Relaxed structures from a DFT study of these cases:
- an O vacancy with added S near the interface of amorphous SiO2 on amorphous InGaZnO4 (model 2)
- an O vacancy near the interface of amorphous SiO2 on amorphous InGaZnO4 (model 2)

They can include metastable forms and reference structures, such as a clean host or a free molecule. Learned potentials proposed many of the starting structures, and made any amorphous part.

A periodic cell (Ga20In20O149SSi35Zn20, charge +2), relaxed in r2SCAN:
245
Lattice="11 0 0 0 11 0 0 0 26.7144" pbc="T T T"
In 10.988 9.068 0.035
In 8.436 5.841 0.106
O 3.517 9.089 0.118
Zn 9.039 1.202 0.222
O 6.999 1.515 0.164
Zn 10.761 3.55 0.592
O 7.243 4.011 0.572
O 6.717 6.95 0.737
Zn 5.888 0.208 0.9
O 6.774 9.515 0.924
O 9.74 10.577 0.99
Ga 2.552 10.539 1.063
Zn 2.68 7.587 1.206
O 9.737 7.832 1.278
Zn 2.384 2.566 1.705
O 3.962 6.271 1.7
O 4.241 0.073 1.767
O 9.597 2.45 1.827
O 1.476 9.192 1.814
O 1.056 4.097 2.01
O 1.631 0.863 2.133
O 9.112 5.359 2.11
Zn 10.727 6.606 2.348
In 8.489 9.256 2.251
Zn 10.577 0.73 2.432
In 7.919 3.472 2.585
In 5.744 6.678 2.576
O 3.5 3.313 3.038
O 1.497 6.85 2.979
In 2.839 5.253 3.167
O 6.64 2.033 3.387
Ga 4.6 10.293 3.424
O 7.481 7.672 3.458
O 8.965 10.834 3.55
Ga 1.677 8.605 3.623
In 0.059 3.572 3.747
O 6.781 5.101 3.655
O 3.583 8.783 3.749
Ga 8.516 6.024 3.834
O 6.379 10.204 3.817
Zn 4.855 2.41 4.014
Zn 1.959 0.789 4.165
O 0.228 1.624 4.294
Ga 7.403 0.688 4.424
O 9.186 4.098 4.424
O 4.473 6.274 4.416
O 10.07 6.803 4.444
O 3.881 0.638 4.47
O 0.965 9.998 4.631
O 1.547 4.617 5.095
Zn 6.898 8.697 5.131
Zn 10.117 0.105 5.151
Ga 5.755 5.181 5.332
Ga 3.773 7.73 5.453
O 4.606 3.655 5.631
O 1.848 7.767 5.6
O 8.656 1.365 5.673
Ga 2.798 3.577 6.076
In 0.26 6.314 6.084
O 5.045 9.019 6.088
O 8.32 9.593 6.119
O 6.707 6.817 6.169
O 6.173 0.99 6.251
O 2.506 1.757 6.374
In 9.068 3.284 6.428
O 7.059 4.274 6.402
In 4.297 0.106 6.504
Ga 1.148 9.434 6.461
O 10.994 10.894 6.944
O 4.076 6.611 7.004
O 9.575 5.343 7.14
Zn 6.143 2.728 7.211
Zn 7.854 0.453 7.287
O 10.95 2.917 7.337
Ga 7.785 5.832 7.293
O 2.696 9.94 7.319
Ga 0.961 1.377 7.367
O 10.904 8.294 7.492
Zn 5.577 7.748 7.571
Ga 9.123 8.886 7.551
O 2.721 4.081 7.885
O 8.034 2.355 8.146
O 1.141 6.115 8.162
Ga 3.033 5.934 8.287
Zn 0.67 4.243 8.468
O 8.321 7.499 8.521
O 4.572 0.489 8.665
O 8.411 10.186 8.772
Zn 3.365 2.472 8.89
O 5.344 3.007 8.958
O 7.137 5.368 9.003
O 1.715 1.36 9.075
Ga 0.667 7.742 9.223
In 3.605 9.694 9.194
O 5.389 8.466 9.326
O 2.599 7.787 9.481
Ga 8.573 2.7 9.847
Ga 5.687 4.583 9.831
O 4.171 5.668 9.791
Ga 8.721 6.08 9.832
Zn 9.925 10.564 9.966
O 9.924 1.48 10.112
In 7.26 8.893 10.119
O 0.504 9.457 10.106
Ga 0.649 1.951 10.439
O 1.017 3.775 10.43
O 9.252 4.366 10.438
O 10.471 6.862 10.407
In 5.217 1.254 10.524
O 3.69 2.71 10.924
Ga 3.481 6.968 10.977
O 7.307 1.878 11.06
O 3.521 10.702 11.113
O 7.981 7.096 11.264
Zn 10.943 5.119 11.401
O 6.117 10.266 11.437
O 8.88 9.67 11.497
Ga 2.614 3.999 11.565
O 6.18 4.533 11.598
O 2.231 5.817 11.684
In 1.581 10.134 11.756
O 0.792 1.041 12.006
O 2.91 8.359 12.223
In 7.709 0.225 12.372
In 9.734 7.897 12.369
Zn 6.778 3.103 12.66
In 4.476 9.715 12.749
In 7.252 5.951 12.824
S 4.893 6.34 13.05
O 10.902 6.113 13.105
O 1.933 3.618 13.188
Zn 1.675 7.111 13.193
O 0.36 8.953 13.325
O 6.007 1.553 13.357
O 8.065 4.276 13.747
In 1.161 1.796 13.909
O 4.974 7.773 13.945
O 2.061 10.754 13.938
O 8.268 7.41 14.005
O 10.414 3.105 14.084
O 8.383 0.211 14.219
O 5.139 10.428 14.482
In 0.896 4.782 14.619
Si 0.877 9.876 14.612
Si 5.32 0.997 14.739
Si 9.152 3.733 14.843
O 3.865 1.73 14.94
O 10.812 0.022 15.101
O 2.019 6.591 15.148
Si 9.223 10.7 15.456
O 1.664 3.046 15.643
Si 5.15 7.774 15.63
Si 8.115 7.907 15.56
O 9.185 9.102 15.709
O 8.311 2.824 15.835
O 9.958 4.894 15.82
O 6.601 8.421 15.871
O 1.242 8.969 15.869
O 3.789 8.508 16.038
O 6.204 1.285 16.068
Si 3.191 2.678 16.077
O 4.165 3.952 16.182
Si 2.319 7.814 16.223
O 5.135 6.299 16.269
O 8.406 6.746 16.641
Si 7.628 1.66 16.728
O 8.686 0.434 16.783
Si 4.86 4.988 17.2
Si 9.431 5.653 17.239
O 2.99 1.863 17.438
O 6.262 4.49 17.779
O 2.257 7.459 17.771
O 10.561 6.363 18.141
O 7.444 2.22 18.218
O 8.774 4.53 18.158
O 0.654 0.768 18.333
O 3.86 5.154 18.441
Si 7.427 3.778 18.647
Si 1.938 1.761 18.653
O 1.339 3.196 19.108
Si 2.464 7.973 19.306
O 9.874 9.746 19.266
Si 10.801 0.073 19.547
O 2.892 9.515 19.462
O 2.875 1.139 19.816
Si 10.815 6.601 19.766
Si 3.853 5.554 20.021
O 3.614 7.141 20.045
O 1.057 7.602 19.987
O 7.32 3.878 20.234
O 9.832 1.156 20.283
O 0.107 5.143 20.426
Si 1.262 3.994 20.527
O 9.592 7.421 20.456
Si 2.529 10.718 20.5
Si 9.25 9.008 20.623
O 0.931 10.668 20.647
O 5.256 5.325 20.714
O 2.684 4.731 20.761
O 7.66 9.107 20.968
Si 6.432 4.511 21.432
O 1.042 2.901 21.705
Si 9.367 0.639 21.764
O 9.797 10.023 21.823
O 7.749 0.601 21.904
O 3.197 10.673 21.938
Si 7.21 10.077 22.225
O 5.773 3.31 22.279
O 7.279 5.529 22.317
O 5.619 9.948 22.303
O 10.068 1.577 22.868
Si 4.38 10.682 23.017
Si 0.494 2.314 23.113
O 9.596 5.049 23.399
O 8.789 7.466 23.372
O 4.884 1.141 23.486
Si 8.24 5.942 23.547
Si 5.278 2.688 23.661
O 7.813 9.793 23.712
O 1.392 1.272 24.003
O 3.918 3.415 24.218
O 0.479 3.533 24.159
O 0.93 6.053 24.279
O 3.829 9.913 24.317
Si 8.851 8.735 24.378
Si 10.77 4.932 24.475
O 6.444 2.919 24.778
O 3.224 7.353 24.818
O 10.295 9.241 24.822
O 7.564 5.704 24.966
Si 3.991 8.687 25.342
Si 2.039 6.406 25.399
O 5.581 8.386 25.442
Si 1.196 1.306 25.627
Si 3.445 3.569 25.748
O 8.161 8.265 25.802
O 10.244 4.929 26.037
O 2.714 4.993 25.959
O 10.778 1.878 26.172
O 1.514 10.844 26.245
O 2.37 2.389 26.268
Si 6.365 2.98 26.398
Si 6.731 8.297 26.542
O 1.29 7.195 26.6
O 4.749 3.228 26.706

A periodic cell (Ga20In20O149SSi35Zn20), relaxed in r2SCAN:
245
Lattice="11 0 0 0 11 0 0 0 26.7144" pbc="T T T"
In 8.421 5.77 0.059
In 0.026 9.052 0.055
Zn 9.06 1.179 0.244
O 7.024 1.446 0.22
O 3.559 9.054 0.155
O 7.267 3.955 0.549
Zn 10.774 3.525 0.611
O 6.707 6.887 0.706
O 6.862 9.475 0.886
Zn 5.938 0.144 1.013
O 9.788 10.569 0.99
Ga 2.577 10.525 1.099
Zn 2.688 7.572 1.243
O 9.774 7.847 1.294
Zn 2.396 2.556 1.735
O 3.983 6.244 1.685
O 4.257 0.053 1.796
O 9.586 2.436 1.793
O 1.474 9.187 1.809
O 1.065 4.082 2.01
O 1.661 0.856 2.149
O 9.109 5.356 2.064
Zn 10.739 6.585 2.339
In 8.538 9.264 2.266
Zn 10.606 0.749 2.445
In 7.935 3.463 2.592
In 5.748 6.681 2.571
O 1.519 6.849 2.937
O 3.548 3.33 3.005
In 2.862 5.257 3.183
O 6.636 2.049 3.388
O 7.495 7.673 3.415
Ga 4.597 10.275 3.471
O 8.968 10.874 3.525
O 6.784 5.105 3.626
Ga 1.664 8.603 3.632
O 3.571 8.764 3.694
O 6.406 10.232 3.728
In 0.096 3.623 3.79
Ga 8.526 6.024 3.808
Zn 4.852 2.417 4.045
Zn 1.966 0.841 4.243
O 0.215 1.655 4.252
Ga 7.399 0.71 4.441
O 9.187 4.119 4.383
O 4.46 6.278 4.414
O 10.095 6.798 4.391
O 3.901 0.639 4.497
O 0.961 10.031 4.607
Zn 10.101 0.121 5.141
O 1.568 4.677 5.064
Zn 6.929 8.719 5.076
Ga 5.766 5.192 5.313
Ga 3.757 7.738 5.449
O 1.838 7.795 5.544
O 8.68 1.425 5.647
O 4.597 3.687 5.626
O 5.058 9.055 5.934
O 8.367 9.623 6.023
Ga 2.786 3.656 6.108
In 0.242 6.386 6.113
O 6.686 6.82 6.076
O 6.217 0.998 6.218
O 2.428 1.833 6.265
In 9.076 3.352 6.42
O 7.069 4.305 6.376
Ga 1.134 9.502 6.448
In 4.349 0.091 6.521
O 0.012 10.989 6.908
O 4.059 6.699 7.047
O 9.553 5.41 7.065
Zn 6.178 2.755 7.203
Zn 7.92 0.511 7.287
Ga 0.919 1.505 7.337
O 10.97 3.083 7.327
Ga 7.765 5.899 7.282
O 2.726 9.902 7.268
O 10.896 8.358 7.415
Zn 5.63 7.83 7.467
Ga 9.093 8.905 7.509
O 2.716 4.161 7.896
O 8.056 2.397 8.106
O 1.14 6.206 8.157
Ga 3.028 6.043 8.374
O 8.21 7.524 8.359
O 4.466 0.629 8.6
Zn 0.639 4.357 8.606
O 8.447 10.224 8.709
Zn 3.407 2.495 8.792
O 5.412 3.088 8.932
O 1.703 1.475 9.004
O 7.153 5.381 8.993
O 5.435 8.8 9.036
Ga 0.667 7.849 9.225
In 3.536 9.764 9.199
O 2.623 7.777 9.608
Ga 8.596 2.775 9.806
Ga 5.667 4.664 9.839
Ga 8.733 6.173 9.819
O 4.04 5.624 9.913
Zn 9.958 10.63 9.928
O 9.976 1.572 9.986
O 0.617 9.615 9.993
In 7.17 9.011 10.119
O 10.318 7.13 10.223
Ga 0.697 2.039 10.409
O 9.286 4.424 10.388
In 5.266 1.357 10.477
O 1.012 3.902 10.57
O 3.681 2.692 10.77
O 7.371 2.091 11.067
O 7.871 7.205 11.141
O 3.504 10.686 11.088
Ga 3.582 7.113 11.197
O 6.149 10.565 11.295
Ga 2.748 4.1 11.413
O 8.843 9.798 11.414
O 6.063 4.7 11.622
O 5.223 7.793 11.823
In 1.566 10.186 11.801
O 0.74 1.093 11.944
Zn 10.488 4.633 11.972
O 2.747 5.794 12.228
In 7.746 0.409 12.343
In 9.612 7.967 12.259
O 2.699 8.439 12.406
In 4.567 9.638 12.614
Zn 6.925 3.365 12.694
In 6.66 6.419 12.657
O 10.73 6.308 12.845
O 2.393 3.405 13.071
Zn 1.379 7.173 13.174
O 0.221 9.11 13.326
O 6.139 1.745 13.356
O 10.375 3.256 13.591
O 8.142 4.517 13.667
In 1.083 1.971 13.811
O 8.08 7.533 13.841
O 1.955 10.968 13.965
O 8.282 10.91 14.176
O 5.127 10.551 14.308
In 2.811 4.87 14.399
S 5.256 5.611 14.528
Si 9.249 3.836 14.648
Si 0.835 9.987 14.584
Si 5.427 1.082 14.672
O 4.052 1.897 15.054
O 1.879 6.573 15.112
O 10.713 10.993 15.187
Si 8.041 7.8 15.443
Si 9.156 10.554 15.442
O 8.529 2.663 15.535
O 1.724 3.065 15.51
O 3.887 8.18 15.635
O 9.983 4.763 15.8
O 6.482 8.137 15.825
O 1.38 9.043 15.763
O 9.098 8.971 15.768
Si 5.163 7.237 15.915
O 6.321 1.294 16.015
Si 2.355 7.808 16.065
Si 3.12 2.598 16.154
O 3.769 4.085 16.509
O 8.382 6.607 16.464
Si 7.782 1.668 16.581
O 8.67 0.335 16.757
Si 9.438 5.57 17.102
O 4.892 6.417 17.289
O 2.878 1.709 17.449
O 6.206 4.194 17.537
Si 4.749 4.828 17.59
O 2.355 7.527 17.642
O 10.532 6.326 18.047
O 7.692 2.228 18.099
O 8.687 4.636 18.181
O 0.58 0.763 18.416
Si 7.402 3.745 18.534
Si 1.9 1.696 18.724
O 4.069 4.561 19.009
O 1.416 3.166 19.19
Si 2.488 7.862 19.217
O 9.803 9.72 19.3
O 2.936 9.385 19.511
Si 10.757 0.014 19.603
Si 10.777 6.529 19.656
O 2.842 1.026 19.855
O 3.59 6.949 19.94
O 1.065 7.481 19.858
O 6.997 3.92 20.073
O 9.83 1.09 20.4
O 0.015 5.072 20.356
Si 3.796 5.417 20.357
O 9.603 7.366 20.421
Si 2.512 10.588 20.515
Si 1.173 3.953 20.596
Si 9.228 8.931 20.64
O 0.913 10.516 20.641
O 7.641 9.005 21.012
O 2.51 4.747 21.056
O 5.091 5.377 21.282
Si 6.402 4.463 21.476
O 0.889 2.811 21.715
Si 9.348 0.539 21.856
O 9.78 9.923 21.869
O 7.729 0.495 21.971
O 3.174 10.562 21.96
O 7.467 5.39 22.214
O 5.92 3.168 22.308
O 5.6 9.843 22.347
Si 7.191 9.967 22.271
O 10.025 1.469 22.986
Si 4.358 10.601 23.036
Si 0.454 2.234 23.162
O 8.855 7.381 23.35
O 9.713 4.986 23.376
O 4.868 1.066 23.469
Si 8.334 5.841 23.494
Si 5.332 2.589 23.673
O 7.806 9.669 23.749
O 1.394 1.196 24.009
O 3.993 3.366 24.217
O 0.535 3.465 24.194
O 1.013 5.991 24.288
Si 8.889 8.632 24.381
O 3.81 9.865 24.352
Si 10.848 4.881 24.491
O 6.487 2.775 24.804
O 10.313 9.174 24.835
O 7.612 5.575 24.885
O 3.292 7.3 24.852
Si 2.102 6.357 25.426
O 5.624 8.386 25.437
Si 4.026 8.651 25.382
Si 1.229 1.261 25.641
Si 3.493 3.509 25.746
O 8.198 8.106 25.786
O 2.772 4.935 25.966
O 10.279 4.9 26.03
O 10.817 1.843 26.183
O 2.412 2.338 26.249
O 1.554 10.803 26.258
Si 6.394 2.891 26.421
Si 6.773 8.245 26.536
O 1.331 7.153 26.602
O 4.784 3.161 26.71

A periodic cell (Ga20In20O149SSi35Zn20), relaxed in r2SCAN:
245
Lattice="11 0 0 0 11 0 0 0 26.7144" pbc="T T T"
O 4.791 3.178 0.009
In 0.034 9.06 0.048
In 8.454 5.803 0.079
O 3.558 9.072 0.133
Zn 9.074 1.187 0.243
O 7.038 1.472 0.224
Zn 10.789 3.533 0.617
O 7.275 3.983 0.567
O 6.728 6.914 0.703
O 6.863 9.494 0.896
Zn 5.949 0.169 1.006
O 9.795 10.572 0.994
Ga 2.589 10.532 1.093
Zn 2.713 7.584 1.235
O 9.78 7.838 1.276
Zn 2.409 2.558 1.738
O 4.008 6.255 1.671
O 4.273 0.051 1.794
O 9.604 2.433 1.793
O 1.48 9.193 1.802
O 1.083 4.086 2.019
O 1.675 0.858 2.148
O 9.141 5.359 2.072
Zn 10.766 6.591 2.329
In 8.548 9.265 2.265
Zn 10.617 0.75 2.454
In 7.964 3.469 2.597
In 5.781 6.675 2.564
O 1.545 6.855 2.934
O 3.57 3.333 3
In 2.892 5.263 3.168
O 6.67 2.049 3.393
O 7.525 7.677 3.427
Ga 4.628 10.28 3.472
O 8.998 10.859 3.544
O 6.822 5.111 3.638
Ga 1.668 8.614 3.622
O 3.58 8.776 3.671
O 6.438 10.236 3.736
In 0.129 3.624 3.808
Ga 8.56 6.027 3.815
Zn 4.885 2.426 4.033
Zn 1.991 0.834 4.234
O 0.239 1.652 4.258
O 9.215 4.109 4.387
O 4.512 6.289 4.382
O 10.131 6.804 4.384
O 3.929 0.652 4.483
Ga 7.426 0.711 4.451
O 0.981 10.035 4.613
O 1.611 4.675 5.071
Zn 6.965 8.727 5.094
Zn 10.132 0.115 5.155
Ga 5.799 5.207 5.327
Ga 3.785 7.76 5.393
O 1.855 7.807 5.54
O 4.636 3.692 5.614
O 8.7 1.398 5.671
O 5.073 9.076 5.906
Ga 2.835 3.637 6.095
In 0.28 6.39 6.105
O 6.735 6.835 6.116
O 8.393 9.601 6.088
O 6.238 1.006 6.241
O 2.472 1.818 6.27
In 9.094 3.328 6.424
O 7.095 4.305 6.39
In 4.362 0.13 6.52
Ga 1.167 9.487 6.459
O 4.08 6.699 6.948
O 0.038 10.962 6.922
O 9.61 5.387 7.02
Zn 6.205 2.757 7.242
Zn 7.928 0.479 7.322
Ga 0.971 1.464 7.343
O 0.001 3.027 7.293
Ga 7.838 5.9 7.283
O 2.75 9.948 7.264
Zn 5.612 7.838 7.451
O 10.946 8.348 7.48
Ga 9.141 8.915 7.58
O 2.779 4.156 7.884
O 8.077 2.378 8.132
O 1.19 6.189 8.162
Ga 3.085 6.049 8.301
O 8.367 7.473 8.444
Zn 0.729 4.307 8.503
O 4.481 0.682 8.621
O 8.443 10.195 8.776
Zn 3.406 2.533 8.895
O 1.733 1.454 9.027
O 5.408 3.091 8.974
O 7.243 5.342 8.972
O 5.501 8.876 8.977
In 3.584 9.818 9.189
Ga 0.726 7.814 9.27
O 2.669 7.854 9.53
O 4.319 5.856 9.675
Ga 8.63 2.766 9.831
Ga 5.737 4.692 9.807
Ga 8.758 6.141 9.841
O 9.976 1.529 10.05
Zn 9.914 10.586 10.035
O 0.538 9.524 10.105
In 7.137 8.942 10.232
O 9.388 4.414 10.298
Ga 0.699 2.004 10.428
O 1.112 3.847 10.44
O 10.516 6.908 10.404
In 5.292 1.385 10.507
O 3.717 2.732 10.928
Ga 3.744 7.135 11.014
O 7.393 2.106 11.102
O 3.498 10.699 11.094
O 8.004 7.133 11.238
O 6.161 10.599 11.307
Zn 10.914 5.092 11.399
O 8.818 9.73 11.518
Ga 2.714 4.041 11.634
O 6.13 4.731 11.576
O 5.381 7.876 11.662
O 2.691 5.849 11.812
In 1.592 10.113 11.845
O 0.786 1.042 11.958
In 7.755 0.42 12.366
In 9.698 7.885 12.394
O 2.824 8.419 12.368
In 4.613 9.635 12.588
Zn 6.788 3.367 12.714
In 6.681 6.398 12.733
O 10.986 6.123 13.029
O 1.8 3.639 13.138
Zn 1.823 6.999 13.194
O 0.22 9.035 13.347
O 6.066 1.736 13.369
O 8.018 4.454 13.754
In 1.036 1.822 13.869
O 8.202 7.423 13.923
O 10.274 3.083 14.023
O 1.873 10.875 14.047
O 8.167 10.957 14.24
S 4.927 5.773 14.262
O 4.956 10.585 14.309
In 0.743 4.76 14.59
Si 5.259 1.117 14.655
Si 0.734 9.901 14.653
Si 9.008 3.738 14.788
O 3.879 1.99 14.916
O 1.78 6.504 15.173
O 10.602 10.931 15.213
Si 7.956 7.785 15.492
Si 9.03 10.567 15.504
O 1.515 3.022 15.616
O 3.736 8.209 15.627
O 6.379 8.137 15.68
O 8.23 2.755 15.783
O 9.875 4.814 15.838
Si 5.034 7.235 15.751
O 8.962 8.989 15.849
O 1.221 8.97 15.861
O 6.089 1.27 16.057
Si 3.048 2.747 16.083
Si 2.25 7.753 16.111
O 3.731 4.15 16.481
O 8.251 6.621 16.58
Si 7.519 1.626 16.704
O 8.512 0.358 16.804
Si 9.311 5.59 17.208
O 4.877 6.46 17.173
O 2.885 1.792 17.37
O 6.172 4.258 17.523
Si 4.703 4.893 17.526
O 2.302 7.462 17.686
O 10.446 6.323 18.099
O 7.418 2.162 18.229
O 8.647 4.519 18.194
O 0.595 0.788 18.383
Si 7.284 3.732 18.566
Si 1.926 1.732 18.653
O 4.071 4.668 18.984
O 1.414 3.186 19.165
Si 2.462 7.877 19.239
O 9.848 9.738 19.297
O 2.886 9.413 19.481
Si 10.779 0.058 19.587
Si 10.756 6.536 19.707
O 2.88 1.052 19.772
O 1.042 7.486 19.894
O 3.582 7.015 19.992
O 6.934 3.996 20.098
O 9.823 1.122 20.369
O 10.997 5.067 20.372
Si 3.788 5.468 20.355
O 9.588 7.391 20.452
Si 2.528 10.644 20.478
Si 1.178 3.959 20.578
Si 9.244 8.969 20.636
O 0.931 10.61 20.651
O 2.498 4.777 21.028
O 7.655 9.056 20.994
O 5.047 5.412 21.331
Si 6.361 4.506 21.515
O 0.921 2.812 21.7
Si 9.357 0.578 21.833
O 9.795 9.964 21.859
O 3.212 10.632 21.915
O 7.738 0.536 21.96
O 5.904 3.188 22.325
O 7.436 5.42 22.255
O 5.616 9.871 22.337
Si 7.205 10.008 22.259
O 10.039 1.5 22.965
Si 4.369 10.623 23.021
Si 0.474 2.249 23.148
O 9.707 5.013 23.385
O 8.852 7.41 23.355
O 4.886 1.072 23.505
Si 8.332 5.872 23.515
Si 5.335 2.603 23.692
O 7.823 9.71 23.736
O 1.405 1.212 24.007
O 3.991 3.373 24.231
O 0.542 3.483 24.176
O 1.017 6.006 24.29
O 3.796 9.852 24.307
Si 8.896 8.668 24.376
Si 10.852 4.894 24.489
O 6.494 2.81 24.817
O 10.327 9.198 24.826
O 7.628 5.614 24.916
O 3.306 7.297 24.854
Si 2.108 6.365 25.427
O 5.63 8.416 25.433
Si 4.029 8.662 25.363
Si 1.235 1.273 25.638
Si 3.497 3.52 25.759
O 8.205 8.16 25.784
O 2.769 4.943 25.976
O 10.295 4.905 26.034
O 10.822 1.856 26.176
O 2.418 2.346 26.258
O 1.558 10.815 26.256
Si 6.404 2.92 26.434
Si 6.78 8.273 26.533
O 1.342 7.166 26.603

A periodic cell (Ga20In20O149SSi35Zn20), relaxed in r2SCAN:
245
Lattice="11 0 0 0 11 0 0 0 26.7144" pbc="T T T"
In 8.414 5.767 0.082
In 0.021 9.029 0.077
Zn 9.053 1.151 0.247
O 7.018 1.426 0.173
O 3.555 9.033 0.182
O 7.281 3.928 0.524
Zn 10.753 3.509 0.62
O 6.715 6.885 0.738
O 6.837 9.469 0.906
Zn 5.932 0.155 1.017
O 9.775 10.541 1.001
Ga 2.572 10.508 1.123
Zn 2.676 7.548 1.254
O 9.761 7.812 1.306
Zn 2.384 2.541 1.725
O 3.975 6.225 1.692
O 4.254 0.043 1.808
O 9.568 2.409 1.799
O 1.461 9.168 1.825
O 1.05 4.066 2.014
O 9.096 5.326 2.086
O 1.652 0.843 2.164
In 8.52 9.229 2.275
Zn 10.724 6.556 2.362
Zn 10.594 0.723 2.452
In 7.913 3.435 2.584
In 5.733 6.661 2.591
O 1.507 6.826 2.946
O 3.555 3.316 2.971
In 2.854 5.232 3.191
O 6.62 1.998 3.355
O 7.486 7.641 3.447
Ga 4.582 10.255 3.478
O 8.958 10.827 3.538
O 6.767 5.067 3.629
Ga 1.647 8.581 3.649
O 3.554 8.746 3.711
O 6.387 10.191 3.749
In 0.074 3.604 3.786
Ga 8.508 5.986 3.828
Zn 4.838 2.386 4.023
Zn 1.941 0.831 4.271
O 0.185 1.637 4.254
Ga 7.383 0.671 4.428
O 9.164 4.078 4.396
O 4.446 6.252 4.421
O 10.082 6.745 4.422
O 3.879 0.621 4.5
O 0.938 10.013 4.621
O 1.554 4.639 5.07
Zn 6.904 8.684 5.107
Zn 10.099 0.1 5.151
Ga 5.747 5.143 5.314
Ga 3.738 7.713 5.462
O 1.812 7.773 5.548
O 8.653 1.369 5.641
O 4.585 3.64 5.598
O 5.048 9.019 5.962
Ga 2.778 3.619 6.122
In 0.259 6.331 6.122
O 6.66 6.752 6.095
O 8.331 9.595 6.071
O 6.192 0.969 6.217
O 2.376 1.803 6.278
In 9.06 3.272 6.414
O 7.06 4.241 6.381
In 4.324 0.072 6.519
Ga 1.111 9.488 6.462
O 10.997 10.977 6.93
O 4 6.685 7.048
O 9.565 5.33 7.107
Zn 6.152 2.707 7.227
Zn 7.876 0.423 7.274
Ga 7.755 5.822 7.281
O 2.71 9.883 7.265
Ga 0.897 1.497 7.403
O 10.908 3.042 7.429
O 10.89 8.329 7.429
Zn 5.597 7.758 7.489
Ga 9.08 8.866 7.543
O 2.802 4.12 7.882
O 8.04 2.303 8.107
O 1.082 6.111 8.188
O 8.219 7.441 8.317
Ga 2.979 5.954 8.362
O 4.442 0.614 8.592
Zn 0.081 4.488 8.735
Zn 3.349 2.504 8.84
O 8.402 10.16 8.754
O 5.396 3.068 8.96
O 7.173 5.303 9.013
O 1.679 1.432 9.073
O 5.437 8.75 9.053
Ga 0.67 7.825 9.218
In 3.552 9.717 9.18
O 2.582 7.764 9.573
Ga 8.591 2.731 9.785
O 4.117 5.722 9.844
Ga 8.718 6.203 9.772
Ga 5.649 4.657 9.853
O 0.522 9.587 10.013
Zn 9.876 10.609 9.983
O 9.956 1.541 10.125
O 9.463 4.413 10.137
O 10.328 7.091 10.221
In 7.091 9.032 10.224
In 5.268 1.359 10.436
Ga 0.69 2.009 10.487
O 3.676 2.665 10.822
O 1.01 3.847 10.752
O 7.348 2.155 11.065
O 7.888 7.204 11.115
O 3.502 10.616 11.062
Ga 3.652 7.082 11.157
O 6.109 10.627 11.331
O 8.771 9.791 11.49
Ga 2.711 3.956 11.6
O 5.995 4.744 11.646
In 1.57 10.126 11.733
Zn 10.516 4.669 11.926
O 5.248 7.854 11.892
O 0.86 1.084 12.047
In 9.648 7.982 12.235
O 2.903 5.702 12.256
O 2.691 8.308 12.313
In 7.678 0.449 12.398
In 6.709 6.459 12.646
Zn 6.947 3.418 12.655
In 4.42 9.672 12.743
O 10.743 6.323 12.836
Zn 1.421 7.085 13.16
O 2.507 3.371 13.342
O 0.287 9.072 13.324
O 6.19 1.843 13.447
O 8.254 4.73 13.359
O 10.427 3.438 13.615
O 9.008 0.76 13.835
O 8.091 7.684 13.817
O 2.379 10.595 13.797
In 0.973 2.004 13.877
In 3.216 4.983 14.335
O 5.472 10.531 14.267
Si 9.23 4.096 14.517
Si 1.12 9.882 14.493
S 5.599 5.563 14.653
Si 5.585 1.068 14.754
O 0.137 0.067 15.042
O 2.044 6.519 15.093
Si 9.494 0.035 15.161
O 4.183 1.74 15.252
O 8.263 3.08 15.347
Si 8.138 8.155 15.365
O 8.867 9.58 15.377
O 4.027 8.118 15.64
O 1.61 2.49 15.723
O 9.862 5 15.735
O 1.487 8.967 15.764
O 6.597 1.204 16.031
Si 5.319 7.211 15.99
O 6.611 8.142 15.971
Si 2.482 7.747 16.07
Si 3.107 2.446 16.216
O 3.624 4.07 16.378
O 8.962 7.274 16.418
O 9.185 0.886 16.488
Si 7.971 1.946 16.459
Si 9.382 5.852 17.031
O 4.959 6.32 17.299
Si 4.548 4.763 17.571
O 3.109 1.843 17.698
O 5.867 3.89 17.73
O 2.466 7.49 17.652
O 8.131 5.178 17.817
O 7.977 2.539 17.964
O 10.505 6.131 18.163
Si 7.324 3.926 18.443
O 0.696 0.77 18.476
Si 1.984 1.737 18.846
O 3.692 4.698 18.907
Si 2.498 7.887 19.224
O 1.405 3.177 19.302
O 9.829 9.753 19.302
O 2.913 9.426 19.478
Si 10.809 0.031 19.626
Si 10.781 6.506 19.723
O 1.053 7.493 19.803
O 2.854 1.048 20.029
O 7.199 4.008 20.044
O 3.565 7.024 20.055
Si 3.731 5.455 20.34
O 9.874 1.107 20.418
O 9.615 7.388 20.443
O 0.037 5.099 20.505
Si 9.245 8.956 20.639
Si 2.514 10.567 20.572
Si 1.192 3.97 20.701
O 0.916 10.487 20.693
O 5.145 5.328 21.048
O 7.655 9.025 21.001
O 2.532 4.766 21.167
Si 6.46 4.484 21.41
O 0.906 2.814 21.795
Si 9.359 0.553 21.861
O 9.781 9.936 21.88
O 7.737 0.508 21.962
O 3.17 10.421 22.012
O 7.42 5.448 22.239
O 5.941 3.204 22.252
Si 7.212 9.977 22.272
O 5.623 9.834 22.365
O 10.014 1.469 23.017
Si 4.378 10.59 23.048
Si 0.44 2.228 23.218
O 4.857 1.095 23.365
O 9.671 4.972 23.407
O 8.858 7.385 23.378
Si 8.308 5.857 23.52
Si 5.34 2.607 23.611
O 7.824 9.686 23.754
O 1.39 1.186 24.04
O 4 3.37 24.183
O 0.501 3.457 24.251
O 0.983 5.989 24.291
Si 8.89 8.642 24.402
O 3.882 9.928 24.424
Si 10.819 4.881 24.514
O 6.491 2.767 24.755
O 3.249 7.346 24.825
O 7.584 5.598 24.91
O 10.318 9.174 24.856
Si 2.091 6.366 25.41
Si 4.023 8.658 25.403
O 5.61 8.334 25.459
Si 1.24 1.252 25.671
Si 3.502 3.514 25.716
O 8.189 8.128 25.805
O 2.791 4.949 25.925
O 10.262 4.906 26.058
O 10.824 1.822 26.217
O 2.421 2.348 26.247
O 1.567 10.793 26.278
Si 6.403 2.88 26.375
O 1.326 7.14 26.605
Si 6.763 8.236 26.556
O 4.799 3.164 26.67
